Relaxed surfaces of HfSnO4 (P2/c)

Miller indices refer to the conventional cell with roughly a = 4.8 Å, b = 5.7 Å, c = 5.2 Å, beta = 90.5°. A slab's termination, or an adsorbate's site, needn't be the most stable one. Unless it was free, the lattice is the bulk crystal's, which may come from another functional.

A (11-1) slab (8 Hf, 32 O and 8 Sn atoms), relaxed in r2SCAN:
48
Lattice="7.1889 0 0 -3.3095 6.7294 0 0 0 26.5004" pbc="T T F"
O -0.426 4.903 7.566
O 4.571 2.682 7.937
O 2.35 4.649 7.856
O 0.631 2.258 8.449
Sn 2.688 2.824 8.503
Hf 0.979 5.897 8.527
O 2.707 0.708 8.633
Hf -1.057 3.515 8.783
Sn 0.773 0.295 9.118
O 5.93 0.35 9.365
O -2.36 5.084 9.623
O 0.433 4.79 10.051
O 2.884 3.064 10.511
O 5.678 2.859 10.806
O 0.793 0.897 11.058
Sn 5.925 0.959 11.439
Hf 4.322 4.325 11.487
O 3.913 0.488 11.568
O 2.726 5.615 11.83
Hf 2.384 1.782 12.032
Sn 0.707 5.15 12.014
O -1.323 5.235 12.478
O 0.952 3.246 12.648
O 3.765 3.035 13.038
O 6.164 1.244 13.463
O 1.788 1.032 13.852
O 0.753 5.773 14.022
Hf 0.355 2.497 14.468
Sn -1.277 5.858 14.487
O 3.893 5.393 14.67
O -1.174 3.791 14.933
Hf 2.297 6.683 15.013
Sn 4.003 3.319 15.061
O 1.947 3.381 15.442
O 4.25 1.419 15.695
O -0.144 1.214 15.99
O -1.003 6.217 16.45
O 1.79 5.924 16.877
O 3.998 3.928 17.135
Sn 1.966 3.983 17.382
Hf 3.797 0.764 17.718
O 0.033 3.57 17.867
Sn 0.051 1.454 17.998
Hf -1.549 5.111 17.974
O 2.108 2.02 18.051
O 5.357 1.596 18.564
O -2.92 6.359 18.645
O -0.144 6.105 18.934

A (111) slab (8 Hf, 32 O and 8 Sn atoms), relaxed in r2SCAN:
48
Lattice="7.0533 0 0 3.2363 6.765 0 0 0 26.6115" pbc="T T F"
O 7.951 6.201 7.788
O 0.673 0.049 7.885
O 5.583 4.226 7.976
O 2.398 3.668 8.473
Sn 5.914 0.776 8.612
Hf 7.426 4.466 8.631
O 7.27 2.31 8.828
Sn 4.007 4.982 8.896
Hf 2.108 1.499 9.007
O 4.234 1.688 9.394
O 5.515 6.383 9.778
O 9.63 6.148 10.048
O 7.307 4.474 10.639
O 4.45 4.187 10.827
O 2.119 2.138 10.954
Hf 4.183 2.274 11.455
O 6.184 1.761 11.606
Sn 5.813 5.621 11.616
O 4.102 0.186 11.937
Hf 9.314 6.376 12.03
Sn 7.69 3.047 12.056
O 4.268 6.515 12.553
O 9.132 4.464 12.726
O 6.326 4.272 13.098
O 3.963 2.493 13.513
O 1.157 2.301 13.886
O 6.022 0.25 14.059
Hf 0.975 0.389 14.582
Sn 2.6 3.718 14.556
O 6.188 6.579 14.674
Sn 4.477 1.144 14.995
O 4.106 5.004 15.006
Hf 6.107 4.491 15.157
O 8.171 4.627 15.657
O 5.839 2.578 15.785
O 2.982 2.291 15.973
O 0.659 0.617 16.564
O 4.774 0.382 16.834
O 6.056 5.077 17.218
Hf 8.182 5.266 17.604
Sn 6.283 1.783 17.716
O 3.02 4.455 17.784
Hf 2.864 2.299 17.98
Sn 4.376 5.989 18
O 7.891 3.097 18.139
O 4.707 2.539 18.636
O 9.617 6.716 18.726
O 2.338 0.564 18.823

A (110) slab (6 Hf, 24 O and 6 Sn atoms), relaxed in r2SCAN:
36
Lattice="5.235 0 0 -0.0922 7.4987 0 0 0 24.8675" pbc="T T F"
O 2.278 7.151 7.526
O 0.248 3.257 7.584
O 4.851 0.47 8.241
O 2.974 4.234 8.197
Hf 3.961 2.301 8.284
Sn 3.752 6.113 8.297
O 0.304 5.636 9.086
O 2.128 1.905 9.203
Hf 1.235 3.795 9.238
Sn 1.328 0.044 9.267
O 4.738 2.816 10.042
O 2.889 6.559 10.084
O 0.421 0.179 11.137
O 2.152 3.945 11.16
Sn 3.856 3.034 11.882
Hf 3.853 6.749 11.88
O 3.04 1.183 11.985
O 4.774 4.929 11.989
O 0.369 2.57 12.879
O 2.103 6.316 12.882
Hf 1.29 0.749 12.987
Sn 1.287 4.465 12.986
O 2.991 3.554 13.708
O 4.722 7.319 13.731
O 2.254 0.94 14.783
O 0.405 4.683 14.825
Hf 3.908 3.704 15.629
Sn 3.815 7.455 15.6
O 3.015 5.594 15.665
O 4.839 1.863 15.782
Sn 1.391 1.385 16.57
Hf 1.182 5.198 16.584
O 0.292 7.028 16.626
O 2.169 3.265 16.67
O 2.865 0.348 17.341
O 4.895 4.241 17.284

A (021) slab (10 Hf, 40 O and 10 Sn atoms), relaxed in r2SCAN:
60
Lattice="4.828 0 0 0.1999 11.9378 0 0 0 26.9038" pbc="T T F"
O 0.739 4.927 7.429
O 1.827 10.915 7.408
O 1.123 2.03 7.551
O 1.565 7.955 7.562
Sn 2.269 0.619 8.289
Hf 0.275 6.64 8.25
Hf 0.163 3.421 8.569
Sn 2.472 9.41 8.566
O 3.738 5.134 9.146
O 3.497 2.023 9.202
O 3.892 8.09 9.221
O 3.73 11.064 9.154
O 1.196 6.632 10.031
O 1.308 0.689 10.106
O 1.362 3.63 10.163
O 1.247 9.587 10.184
Sn 2.551 5.259 10.724
Hf 4.968 11.253 10.732
Sn 2.455 2.076 11.104
Hf 4.943 8.06 11.138
O 3.585 3.696 11.666
O 3.869 9.71 11.711
O 3.63 6.647 11.812
O 3.724 0.692 11.862
O 1.444 5.301 12.53
O 1.258 11.236 12.582
O 1.14 2.205 12.67
O 1.46 8.208 12.687
Hf 0.095 3.904 13.209
Sn 2.573 9.863 13.274
Sn 2.555 6.665 13.63
Hf 4.833 0.686 13.695
O 3.787 2.385 14.234
O 3.668 8.319 14.216
O 3.869 5.292 14.322
O 3.683 11.227 14.373
O 1.204 3.898 15.041
O 1.498 9.88 15.092
O 1.343 0.894 15.238
O 1.259 6.817 15.193
Sn 2.473 2.514 15.799
Hf 0.185 8.467 15.766
Hf 0.16 5.275 16.172
Sn 2.577 11.269 16.18
O 3.565 0.959 16.74
O 3.881 6.94 16.72
O 3.62 3.9 16.798
O 3.932 9.895 16.873
O 1.431 2.567 17.702
O 1.398 5.464 17.749
O 1.236 8.437 17.683
O 1.389 11.393 17.758
Hf 4.765 1.169 18.335
Sn 2.656 7.117 18.338
Sn 2.658 3.971 18.615
Hf 4.853 9.887 18.654
O 3.563 8.572 19.342
O 3.804 2.56 19.353
O 3.301 5.612 19.496
O 4.389 11.6 19.474

A (010) slab (4 Hf, 16 O and 4 Sn atoms), relaxed in r2SCAN:
24
Lattice="4.828 0 0 0.0999 5.2341 0 0 0 25.2364" pbc="T T F"
O 3.632 2.784 7.515
O 1.346 5.067 7.515
Sn 2.439 1.309 8.061
Hf 0.075 3.926 8.657
O 3.735 0.358 9.198
O 1.143 2.259 9.198
O 3.788 3.032 10.352
O 1.189 4.819 10.352
Hf 0.025 1.309 10.795
Sn 2.489 3.926 11.627
O 3.518 0.39 12.024
O 1.36 2.227 12.024
O 3.568 3.007 13.212
O 1.41 4.844 13.212
Sn 2.439 1.309 13.61
Hf 0.075 3.926 14.442
O 3.738 0.415 14.885
O 1.14 2.202 14.885
O 3.785 2.975 16.039
O 1.193 4.876 16.039
Hf 0.025 1.309 16.579
Sn 2.489 3.926 17.175
O 3.582 0.167 17.721
O 1.296 2.45 17.721

A (001) slab (4 Hf, 16 O and 4 Sn atoms), relaxed in r2SCAN:
24
Lattice="4.828 0 0 0 5.7384 0 0 0 24.68" pbc="T T F"
O 3.695 2.459 7.584
O 3.401 5.333 7.572
Hf 4.58 0.94 8.406
Sn 2.548 3.813 8.469
O 1.377 2.203 9.21
O 1.012 5.032 9.178
O 3.756 0.681 10.192
O 3.502 3.54 10.246
Sn 2.387 1.942 11.018
Hf 0.089 4.767 11.021
O 1.135 0.633 11.906
O 1.365 3.507 11.95
O 3.563 2.231 12.73
O 3.793 5.105 12.774
Hf 0.011 0.971 13.659
Sn 2.541 3.796 13.662
O 1.426 2.199 14.434
O 1.172 5.058 14.488
O 3.915 0.707 15.502
O 3.551 3.536 15.47
Sn 2.38 1.925 16.211
Hf 0.348 4.799 16.274
O 1.527 0.405 17.108
O 1.233 3.279 17.096

A (21-1) slab (12 Hf, 48 O and 12 Sn atoms), relaxed in r2SCAN:
72
Lattice="7.7675 0 0 0.649 9.1754 0 0 0 26.9163" pbc="T T F"
O 2.729 7.672 7.358
O 2.514 3.757 7.478
Hf 2.424 5.863 7.952
O 7.566 0.029 8.064
O 4.763 0.976 8.105
O 8.085 5.06 8.231
Sn 3.716 2.521 8.442
Sn 0.639 3.162 8.743
O 1.933 1.636 8.834
O 4.121 5.61 8.827
Hf 2.155 8.757 8.957
Hf 6.178 0.208 9.394
O 6.718 2.426 9.461
O 1.697 6.821 9.552
O 6.49 7.36 9.725
O 4.037 3.218 10.24
Sn 7.851 5.909 10.258
O 3.866 8.382 10.276
O 1.171 4.068 10.468
Sn 4.717 6.492 10.497
O 0.17 0.076 10.621
O 6.152 4.979 10.877
O 5.288 0.977 11.215
Hf 5.859 2.979 11.338
O 3.272 5.591 11.666
Hf 2.674 3.567 11.78
O 2.343 1.555 11.877
Sn 3.728 0.04 12.128
O 0.522 6.46 12.16
O 5.325 7.377 12.327
Sn 0.572 0.622 12.51
O 7.446 2.497 12.488
O 4.484 3.332 12.839
O 2.626 8.326 12.914
Hf 2.337 6.353 13.326
O 1.737 4.272 13.431
O 7.453 8.884 13.485
Hf 6.853 6.803 13.59
O 6.564 4.83 14.002
O 4.057 0.648 14.077
O 1.095 1.483 14.428
Sn 7.969 3.358 14.406
O 3.864 5.779 14.589
Sn 4.813 3.941 14.788
O 0.9 6.696 14.756
O 6.198 2.425 15.039
Hf 5.867 0.413 15.136
O 5.917 7.564 15.251
Hf 2.681 1.002 15.579
O 3.253 3.003 15.701
O 3.037 8.177 16.039
O 0.604 3.905 16.295
Sn 4.473 6.664 16.419
O 8.018 9.088 16.448
O 5.324 4.774 16.641
O 4.504 0.763 16.676
Sn 1.338 7.247 16.658
O 2.7 5.796 17.191
O 7.493 6.335 17.364
O 1.823 1.555 17.455
Hf 2.362 3.773 17.522
Hf 7.035 4.399 17.959
O 6.608 2.345 18.083
O 5.069 7.546 18.09
Sn 0.134 0.818 18.173
Sn 4.825 1.459 18.475
O 1.105 8.096 18.686
O 3.778 3.004 18.812
O 0.974 3.951 18.852
Hf 6.766 7.293 18.965
O 6.027 0.223 19.439
O 6.461 5.484 19.558

A (12-1) slab (10 Hf, 40 O and 10 Sn atoms), relaxed in r2SCAN:
60
Lattice="7.1889 0 0 0.5698 9.0749 0 0 0 26.7009" pbc="T T F"
O 5.074 7.306 7.502
O 1.368 7.035 7.745
O 6.737 0.548 7.855
O 2.444 0.504 8.089
Sn 3.226 7.625 8.084
Hf 6.811 7.821 8.441
Hf 0.895 1.199 9.129
O 6.49 2.5 9.709
O 1.213 4.516 9.713
O 5.371 8.982 9.799
O 3.413 6.79 9.934
Sn 4.552 1.885 9.958
O 4.452 4.005 9.965
O 6.228 6.474 10.076
O 0.996 8.621 10.103
O 2.559 1.962 10.343
Sn 6.491 4.501 10.256
Hf 2.788 5.008 10.777
Hf 4.861 7.603 11.28
O 4.65 1.828 11.992
O 1.497 6.236 12.001
Sn 1.276 8.251 12.073
O 3.296 8.741 12.061
O 6.701 4.08 12.206
O 0.594 1.276 12.348
O 4.323 5.866 12.254
O 2.368 3.778 12.423
Sn 2.613 1.758 12.467
O 6.428 8.15 12.52
Hf 6.217 2.316 13.201
Hf 0.972 4.941 13.5
Sn 4.576 5.499 14.234
O 1.331 8.182 14.181
O 4.821 3.479 14.278
O 2.866 1.391 14.447
O 6.594 5.981 14.353
O 0.488 3.177 14.495
O 4.462 7.591 14.64
Sn 6.483 8.081 14.628
O 5.692 1.021 14.7
O 2.539 5.43 14.709
Hf 2.898 8.729 15.421
Hf 4.401 2.249 15.924
Sn 0.697 2.757 16.445
O 4.63 5.295 16.358
O 0.96 0.783 16.625
O 6.763 7.712 16.598
O 2.737 3.252 16.736
Sn 2.637 5.372 16.743
O 3.775 0.467 16.767
O 2.388 7.35 16.902
O 5.976 2.741 16.987
O 0.699 4.757 16.992
Hf 6.294 6.058 17.572
Hf 0.947 8.511 18.26
O 4.744 6.753 18.612
Sn 4.533 8.707 18.617
O 0.452 6.709 18.846
O 5.821 0.223 18.956
O 2.685 9.026 19.199

A (13-1) slab (14 Hf, 56 O and 14 Sn atoms), relaxed in r2SCAN:
84
Lattice="7.1889 0 0 -2.7398 12.0056 0 0 0 28.5219" pbc="T T F"
O 1.805 10.605 7.545
O -1.895 10.297 7.741
Sn -0.038 10.821 8.186
O 6.782 0.821 8.306
O 2.5 0.738 8.574
Hf 3.544 10.952 8.556
O 5.072 7.324 9.235
O 1.302 7.06 9.381
Hf 0.918 1.214 9.703
Sn 3.188 7.46 9.805
O 0.112 9.67 9.855
O 3.01 9.417 9.991
O 2.063 11.815 10.093
Hf -0.408 7.711 10.282
O -2.283 11.414 10.339
O 6.482 2.32 10.512
Sn 4.533 1.703 10.605
O 1.207 4.282 10.833
O 4.456 3.775 10.978
O 2.553 1.754 11.052
Hf 1.565 10.21 11.334
Sn -0.694 4.169 11.402
O 3.393 6.444 11.507
O -0.947 6.138 11.592
O -1.802 8.628 11.75
O 1.009 8.299 11.926
Hf 2.775 4.522 11.999
Sn -2.033 10.597 12.18
O -0.019 11.128 12.301
O 4.642 1.236 12.592
O 3.13 10.485 12.658
O 0.608 0.618 12.851
Hf 4.841 7.039 12.981
Sn 2.612 1.082 13.079
O -0.482 3.391 13.229
O 2.369 3.068 13.416
O 1.48 5.553 13.391
O 4.326 5.125 13.569
Sn 1.242 7.542 13.802
Hf 6.227 1.454 13.854
O 3.276 7.978 13.935
O -0.778 7.337 14.266
O -1.962 10.155 14.256
O 1.174 9.513 14.587
Hf 0.962 4.031 14.668
Sn 3.207 9.95 14.72
O 2.862 0.361 14.953
O 4.82 2.417 15.106
O 2.969 11.938 15.13
O 0.482 2.094 15.293
Sn 4.577 4.403 15.443
Hf -0.392 10.453 15.541
O -0.608 4.868 15.671
O 2.547 4.25 15.93
O 1.319 7.007 15.864
O 4.468 6.364 16.221
Sn -0.707 6.895 16.341
Hf 4.414 0.964 16.523
O 3.44 9.193 16.596
O -0.938 8.864 16.772
O -1.792 11.353 16.93
O 1.056 11.047 17.015
Sn 0.694 1.317 17.12
Hf 2.884 7.281 17.188
O 2.733 1.711 17.544
O 4.636 3.732 17.47
O 5.982 1.203 17.689
Sn 2.656 3.783 17.917
O 0.706 3.165 18.01
O -0.456 6.077 18.183
Hf 4.857 9.78 18.24
O 2.386 5.677 18.429
O 1.439 8.074 18.531
O 4.337 7.821 18.667
Sn 1.262 10.032 18.717
Hf -0.918 4.271 18.819
O 3.147 10.431 19.141
O -0.623 10.168 19.287
O 4.689 4.747 19.947
Hf 0.905 6.54 19.966
O 0.407 4.664 20.216
Sn 4.487 6.67 20.336
O -0.845 7.194 20.781
O 2.644 6.886 20.977

A (120) slab (10 Hf, 40 O and 10 Sn atoms), relaxed in r2SCAN:
60
Lattice="5.235 0 0 -0.1843 11.2309 0 0 0 27.3857" pbc="T T F"
O 5.173 1.908 7.501
O 0.42 4.83 7.741
Hf 4.239 3.564 8.063
O 2.869 0.082 8.569
O 3.147 5.53 8.634
Sn 1.37 1.288 8.686
O 2.335 3.031 8.686
O 2.432 8.624 9.144
Sn 3.847 7.259 9.373
Hf 1.423 4.806 9.467
O 4.938 3.483 9.909
O 0.411 6.526 9.94
O 4.856 9.008 9.876
O 0.287 0.566 10.168
Hf 3.58 10.62 10.214
Sn 1.259 8.238 10.808
O 2.902 1.273 11.088
O 2.916 6.981 11.163
O 2.189 4.153 11.322
O 2.018 10 11.392
Sn 3.866 3.004 11.626
Hf 1.227 0.465 12.132
O 4.563 10.601 12.308
O 4.772 4.781 12.431
O 0.339 2.276 12.503
O 0.317 7.693 12.549
Hf 3.853 6.527 12.922
Sn 1.277 4.016 13.259
O 2.989 2.877 13.522
O 2.103 5.815 13.72
O 2.947 8.348 13.666
O 2.246 0.055 13.863
Sn 3.774 10.147 14.127
Hf 1.197 7.636 14.464
O 4.733 6.47 14.837
O 4.896 0.656 14.883
O 0.278 9.381 14.954
O 0.488 3.562 15.078
Hf 4.008 2.467 15.254
Sn 1.185 11.159 15.76
O 3.032 4.163 15.993
O 2.861 10.01 16.064
O 2.135 7.182 16.222
O 2.333 1.659 16.297
Sn 3.792 5.925 16.578
O 4.948 2.366 17.218
Hf 1.471 3.543 17.172
O 4.64 7.637 17.445
O 0.195 5.154 17.51
O 0.113 10.68 17.477
Hf 3.628 9.357 17.919
Sn 1.204 6.904 18.012
O 2.619 5.539 18.242
Sn 3.865 1.644 18.7
O 2.715 11.132 18.7
O 2.366 2.85 18.816
O 1.904 8.633 18.752
Hf 0.811 10.598 19.322
O 4.631 9.333 19.645
O 0.062 1.024 19.884

A (121) slab (10 Hf, 40 O and 10 Sn atoms), relaxed in r2SCAN:
60
Lattice="7.0533 0 0 -0.5807 9.18 0 0 0 26.8183" pbc="T T F"
O 2.31 8.625 7.585
O 5.865 8.498 7.772
O 4.704 1.823 8.051
O 0.865 1.933 8.457
Hf 4.069 9.034 8.464
Sn 0.591 9.08 8.464
Sn 6.011 2.499 9.346
Hf 2.286 2.878 9.847
O 5.633 5.626 9.814
O 2.589 0.845 9.913
O 0.36 3.701 10.046
O 2.428 5.053 9.986
O 6.096 0.635 10.124
O 0.721 7.716 10.065
O 3.632 7.888 10.143
O 4.321 3.039 10.437
Hf 0.422 5.731 10.484
Sn 4.003 6.034 10.877
Sn 2.086 8.674 11.405
O 2.188 2.783 11.898
Hf 6.09 0.06 12.06
O 5.38 7.207 12.133
O 2.439 6.823 12.233
O 4.108 0.649 12.289
O 6.214 2.224 12.377
O 0.23 5.127 12.367
Hf 4.222 2.759 12.538
O 4.382 4.814 12.529
O 1.05 0.003 12.565
Sn 0.685 3.278 13.181
Sn 5.787 5.902 13.638
O 2.091 4.366 14.289
Hf 2.251 6.421 14.281
O 5.422 9.177 14.253
O 0.259 6.956 14.441
O 6.243 4.053 14.451
O 2.365 8.531 14.53
O 4.034 2.356 14.585
O 1.093 1.973 14.685
Hf 0.383 9.12 14.758
O 4.285 6.397 14.92
Sn 4.387 0.506 15.414
Sn 2.47 3.146 15.941
Hf 6.05 3.449 16.334
O 2.151 6.141 16.382
O 2.841 1.292 16.675
O 0.377 8.545 16.694
O 5.751 1.464 16.753
O 4.045 4.127 16.832
O 6.113 5.479 16.772
O 3.883 8.335 16.905
O 0.84 3.554 17.004
Hf 4.187 6.302 16.972
Sn 0.462 6.681 17.473
Hf 2.403 0.146 18.355
Sn 5.881 0.1 18.354
O 5.608 7.247 18.362
O 1.768 7.357 18.767
O 0.608 0.682 19.047
O 4.163 0.555 19.233

A (012) slab (10 Hf, 40 O and 10 Sn atoms), relaxed in r2SCAN:
60
Lattice="4.828 0 0 0.0999 12.614 0 0 0 26.7031" pbc="T T F"
O 3.449 1.213 7.532
O 0.532 4.307 7.809
O 3.733 6.772 7.848
O 1.146 9.477 8.285
Hf 4.579 2.593 8.363
Sn 2.494 8.124 8.426
O 3.65 11.111 8.71
Sn 2.578 0.15 9.005
Hf 4.721 5.588 9.187
O 1.357 1.841 9.256
O 3.43 3.871 9.366
O 1.418 6.928 9.664
Hf 0.105 10.161 9.91
O 3.622 8.582 10.02
O 1.201 11.968 10.211
O 3.677 1.309 10.336
Sn 2.331 2.958 10.749
O 0.945 4.392 10.77
O 3.74 5.98 11.073
Sn 2.466 7.499 11.432
O 1.394 9.33 11.421
O 3.845 11.17 11.547
Hf 0.022 0.3 11.763
O 1.364 1.808 12.138
O 3.505 3.346 12.37
Hf 4.825 4.896 12.52
O 1.151 6.681 12.714
O 3.57 8.514 12.848
Sn 2.504 10.327 12.83
O 1.194 11.858 13.231
O 3.734 0.756 13.472
Sn 2.424 2.287 13.873
O 1.358 4.1 13.855
O 3.776 5.933 13.989
Hf 0.103 7.718 14.183
O 1.423 9.268 14.333
O 3.564 10.806 14.565
Hf 4.905 12.314 14.94
O 1.083 1.444 15.156
O 3.534 3.284 15.282
Sn 2.462 5.115 15.271
O 1.187 6.634 15.63
O 3.983 8.221 15.934
Sn 2.597 9.656 15.954
O 1.251 11.305 16.367
O 3.726 0.646 16.492
O 1.306 4.032 16.684
Hf 4.823 2.453 16.793
O 3.51 5.686 17.039
O 1.498 8.743 17.337
O 3.571 10.773 17.447
Hf 0.207 7.026 17.516
Sn 2.35 12.464 17.698
O 1.278 1.503 17.993
Sn 2.434 4.49 18.277
Hf 0.349 10.021 18.34
O 3.782 3.137 18.418
O 1.195 5.842 18.855
O 4.395 8.307 18.894
O 1.479 11.401 19.171
